Relaxed structures from a DFT study of one Mn atom on free-standing monolayer 1H-WSe2 with one W vacancy

They can include metastable forms and reference structures, such as a clean host or a free molecule. Learned potentials proposed many of the starting structures, and made any amorphous part.

A slab (MnSe54W26, net moment 3 μB), relaxed in r2SCAN+rVV10:
81
Lattice="14.8463 8.5715 0 -14.8463 8.5715 0 0 0 17" pbc="T T F"
Se 3.266 1.91 6.846
Se -1.671 4.783 6.849
Se 1.621 4.788 6.843
Se 4.922 4.771 6.847
Se -9.884 7.617 6.827
Se -6.609 7.627 6.846
Se 3.277 7.63 6.849
Se 9.867 7.624 6.849
Se -8.27 10.486 6.845
Se -4.971 10.487 6.849
Se -1.673 10.492 6.847
Se 1.629 10.488 6.845
Se 4.935 10.478 6.846
Se -3.338 13.342 6.843
Se 3.306 13.32 6.827
Se 6.593 13.335 6.845
Se -0.023 13.356 6.846
Se 1.698 16.161 6.799
Se -0.027 1.893 6.907
Se -4.965 4.77 6.853
Se 8.221 4.771 6.853
Se -3.318 7.633 6.851
Se -0.023 7.635 6.853
Se 6.575 7.626 6.851
Se 13.192 7.645 6.907
Se 8.232 10.483 6.853
Se 11.529 10.485 6.871
W -1.683 2.906 8.535
W 1.629 2.902 8.515
W 4.923 2.864 8.51
W -6.612 5.724 8.515
W -3.32 5.731 8.521
W -0.024 5.731 8.521
W 3.274 5.725 8.517
W 6.569 5.722 8.516
W 9.869 5.724 8.521
W -11.529 8.559 8.484
W -8.257 8.577 8.51
W -4.968 8.583 8.516
W -1.672 8.59 8.516
W 1.63 8.587 8.515
W 4.928 8.579 8.516
W 8.222 8.578 8.521
W 11.487 8.573 8.535
W -6.623 11.435 8.514
W -3.323 11.442 8.516
W -0.021 11.444 8.509
W 3.288 11.431 8.51
W 6.581 11.433 8.515
W 9.872 11.441 8.525
W -1.7 14.278 8.514
W 1.668 14.274 8.484
W 4.939 14.289 8.502
Mn -0.16 0.091 8.571
Se 1.615 16.208 10.097
Se -0.033 1.922 10.173
Se 3.269 1.892 10.161
Se -4.971 4.777 10.187
Se -1.675 4.798 10.201
Se 1.626 4.786 10.194
Se 4.921 4.765 10.181
Se 8.217 4.766 10.182
Se -9.904 7.619 10.173
Se -6.615 7.629 10.182
Se -3.32 7.638 10.185
Se -0.021 7.641 10.182
Se 3.277 7.631 10.181
Se 6.57 7.624 10.185
Se 9.852 7.619 10.201
Se 13.164 7.636 10.172
Se -8.274 10.483 10.178
Se -4.972 10.487 10.181
Se -1.668 10.496 10.181
Se 1.629 10.493 10.178
Se 4.93 10.483 10.182
Se 8.222 10.484 10.187
Se 11.518 10.491 10.194
Se -3.334 13.339 10.194
Se 3.294 13.336 10.173
Se 6.582 13.341 10.176
Se -0.006 13.362 10.161

A slab (MnSe54W26, net moment 3 μB), relaxed in r2SCAN+rVV10:
81
Lattice="14.8463 8.5715 0 -14.8463 8.5715 0 0 0 17" pbc="T T F"
Se -0.001 1.967 6.796
Se -4.949 4.74 6.848
Se 4.947 4.74 6.848
Se -1.657 4.776 6.829
Se 1.655 4.777 6.829
Se -9.888 7.582 6.846
Se -3.304 7.608 6.849
Se -0.001 7.616 6.848
Se 3.301 7.608 6.849
Se 9.886 7.582 6.846
Se -11.558 10.446 6.847
Se 11.556 10.446 6.848
Se -6.599 7.596 6.853
Se 6.597 7.596 6.853
Se -8.252 10.45 6.85
Se 8.25 10.45 6.85
Se -4.954 10.455 6.854
Se -1.651 10.461 6.856
Se 1.649 10.461 6.856
Se 4.951 10.455 6.854
Se -6.603 13.307 6.856
Se -3.308 13.307 6.853
Se -0.001 13.315 6.875
Se 3.306 13.307 6.853
Se 6.601 13.307 6.856
Se -1.627 16.177 6.912
Se 1.625 16.177 6.912
W -1.65 2.88 8.485
W 1.648 2.88 8.484
W -6.595 5.691 8.518
W -3.302 5.705 8.513
W -0.001 5.706 8.504
W 3.3 5.704 8.513
W 6.592 5.691 8.518
W -11.518 8.533 8.517
W -8.251 8.546 8.52
W 8.248 8.546 8.52
W 11.516 8.533 8.517
W -4.952 8.551 8.519
W -1.654 8.556 8.518
W 1.652 8.556 8.518
W 4.95 8.551 8.519
W -9.903 11.404 8.512
W -6.606 11.401 8.52
W -3.306 11.404 8.524
W -0.001 11.403 8.529
W 3.304 11.404 8.524
W 6.604 11.401 8.52
W 9.901 11.404 8.512
W -1.676 14.235 8.539
W 1.674 14.235 8.539
W -4.954 14.258 8.524
W 4.952 14.258 8.524
Mn -0.001 16.965 8.578
Se -0.001 1.864 10.096
Se -4.944 4.737 10.181
Se 4.942 4.737 10.181
Se -1.649 4.757 10.175
Se 1.647 4.757 10.175
Se -9.889 7.589 10.197
Se -6.599 7.595 10.185
Se -3.302 7.601 10.185
Se -0.001 7.602 10.18
Se 3.3 7.601 10.185
Se 6.596 7.595 10.185
Se 9.887 7.589 10.197
Se -11.572 10.458 10.163
Se -8.259 10.452 10.184
Se -4.958 10.451 10.188
Se -1.655 10.451 10.191
Se 1.653 10.451 10.191
Se 4.956 10.451 10.188
Se 8.256 10.452 10.184
Se 11.57 10.459 10.164
Se -6.609 13.306 10.185
Se -3.321 13.295 10.204
Se -0.001 13.302 10.199
Se 3.319 13.296 10.204
Se 6.607 13.306 10.185
Se -1.65 16.156 10.176
Se 1.648 16.156 10.176

A slab (MnSe54W26, net moment 3 μB), relaxed in r2SCAN+rVV10:
81
Lattice="14.8463 8.5715 0 -14.8463 8.5715 0 0 0 17" pbc="T T F"
Se 3.274 1.888 6.835
Se -4.944 4.738 6.818
Se 4.942 4.738 6.818
Se -1.649 4.757 6.824
Se 1.646 4.757 6.824
Se -9.889 7.59 6.802
Se -6.599 7.596 6.814
Se -3.302 7.601 6.814
Se -0.001 7.603 6.819
Se 3.299 7.602 6.814
Se 6.596 7.596 6.814
Se 9.887 7.59 6.802
Se -8.259 10.453 6.815
Se -4.958 10.452 6.811
Se -1.655 10.452 6.808
Se 1.653 10.452 6.808
Se 4.955 10.452 6.811
Se 8.256 10.453 6.815
Se 11.57 10.46 6.835
Se -6.61 13.307 6.813
Se -3.321 13.296 6.794
Se -0.002 13.303 6.799
Se 3.318 13.297 6.794
Se 6.607 13.307 6.813
Se -1.65 16.157 6.822
Se 1.646 16.158 6.822
Se -0.001 1.862 6.905
Mn -0.003 16.965 8.418
W -1.651 2.88 8.515
W 1.648 2.88 8.515
W -6.595 5.692 8.481
W -3.302 5.705 8.485
W -0.001 5.707 8.495
W 3.3 5.705 8.485
W 6.592 5.692 8.481
W -11.519 8.535 8.482
W -8.251 8.547 8.479
W 8.248 8.547 8.479
W 11.517 8.534 8.482
W -4.953 8.552 8.48
W -1.654 8.557 8.48
W 1.652 8.557 8.48
W 4.95 8.552 8.48
W -9.904 11.405 8.487
W -6.606 11.402 8.479
W -3.306 11.405 8.474
W -0.001 11.404 8.469
W 3.303 11.406 8.474
W 6.603 11.402 8.479
W 9.901 11.405 8.487
W -1.676 14.236 8.459
W 1.673 14.236 8.459
W -4.954 14.259 8.474
W 4.951 14.259 8.474
Se -6.6 7.597 10.146
Se -3.304 7.609 10.149
Se 3.301 7.609 10.149
Se 6.597 7.597 10.146
Se -8.252 10.45 10.148
Se -4.954 10.456 10.145
Se -1.651 10.462 10.142
Se 1.649 10.462 10.142
Se 4.951 10.456 10.144
Se 8.25 10.45 10.148
Se -6.603 13.308 10.143
Se -3.308 13.308 10.145
Se -0.002 13.316 10.123
Se 3.305 13.308 10.145
Se 6.6 13.308 10.143
Se -1.625 16.179 10.085
Se 1.622 16.179 10.085
Se -0.001 1.969 10.206
Se -4.949 4.74 10.151
Se 4.946 4.741 10.151
Se -1.657 4.777 10.17
Se 1.654 4.778 10.17
Se -9.889 7.583 10.152
Se -0.001 7.617 10.151
Se 9.886 7.583 10.152
Se -11.558 10.447 10.152
Se 11.555 10.447 10.152

A slab (MnSe54W26, net moment 3 μB), relaxed in r2SCAN+rVV10:
81
Lattice="14.8463 8.5715 0 -14.8463 8.5715 0 0 0 17" pbc="T T F"
Se -4.955 4.774 6.836
Se -1.654 4.758 6.821
Se 1.633 4.752 6.822
Se 4.941 4.756 6.835
Se 8.248 4.766 6.839
Se -9.874 7.605 6.822
Se -6.593 7.627 6.833
Se -3.299 7.622 6.831
Se -0.006 7.614 6.838
Se 3.292 7.607 6.835
Se 6.594 7.615 6.831
Se 9.896 7.622 6.821
Se -11.559 10.467 6.838
Se -8.248 10.479 6.832
Se -4.944 10.485 6.836
Se -1.65 10.482 6.835
Se 1.646 10.472 6.831
Se 4.943 10.465 6.833
Se 8.232 10.472 6.836
Se 11.503 10.499 6.813
Se -3.301 13.35 6.822
Se 0 13.344 6.838
Se 3.32 13.318 6.822
Se 6.604 13.329 6.832
Se -0.03 1.818 6.917
Se 13.254 7.684 6.917
Se 1.659 16.183 6.875
W -1.737 2.874 8.5
W 1.643 2.87 8.499
W -6.602 5.723 8.499
W -3.293 5.72 8.5
W -0.007 5.699 8.499
W 3.283 5.698 8.499
W 6.59 5.715 8.499
W 9.905 5.724 8.5
W -11.503 8.549 8.499
W -8.243 8.574 8.499
W -4.943 8.577 8.499
W -1.656 8.575 8.499
W 1.646 8.569 8.499
W 4.944 8.561 8.499
W 8.244 8.56 8.5
W 11.487 8.635 8.5
W -9.901 11.422 8.499
W -6.6 11.43 8.499
W -3.295 11.447 8.499
W 0.003 11.431 8.499
W 3.297 11.42 8.499
W 6.588 11.424 8.499
W 9.879 11.437 8.5
W -1.666 14.281 8.499
W 1.688 14.255 8.499
W 4.958 14.278 8.499
Mn 0.1 17.082 8.5
Se -0.029 1.818 10.083
Se 13.255 7.684 10.082
Se 1.66 16.182 10.123
Se -4.955 4.775 10.163
Se -1.654 4.758 10.179
Se 1.633 4.751 10.176
Se 4.941 4.756 10.163
Se 8.247 4.766 10.16
Se -9.875 7.605 10.176
Se -6.593 7.627 10.166
Se -3.299 7.622 10.168
Se -0.006 7.614 10.16
Se 3.292 7.607 10.162
Se 6.593 7.615 10.168
Se 9.896 7.622 10.179
Se -11.559 10.466 10.16
Se -8.248 10.478 10.167
Se -4.944 10.486 10.163
Se -1.65 10.482 10.163
Se 1.646 10.472 10.166
Se 4.943 10.465 10.165
Se 8.231 10.472 10.163
Se 11.503 10.499 10.187
Se -3.3 13.35 10.177
Se 0.001 13.344 10.16
Se 3.321 13.317 10.175
Se 6.603 13.329 10.166
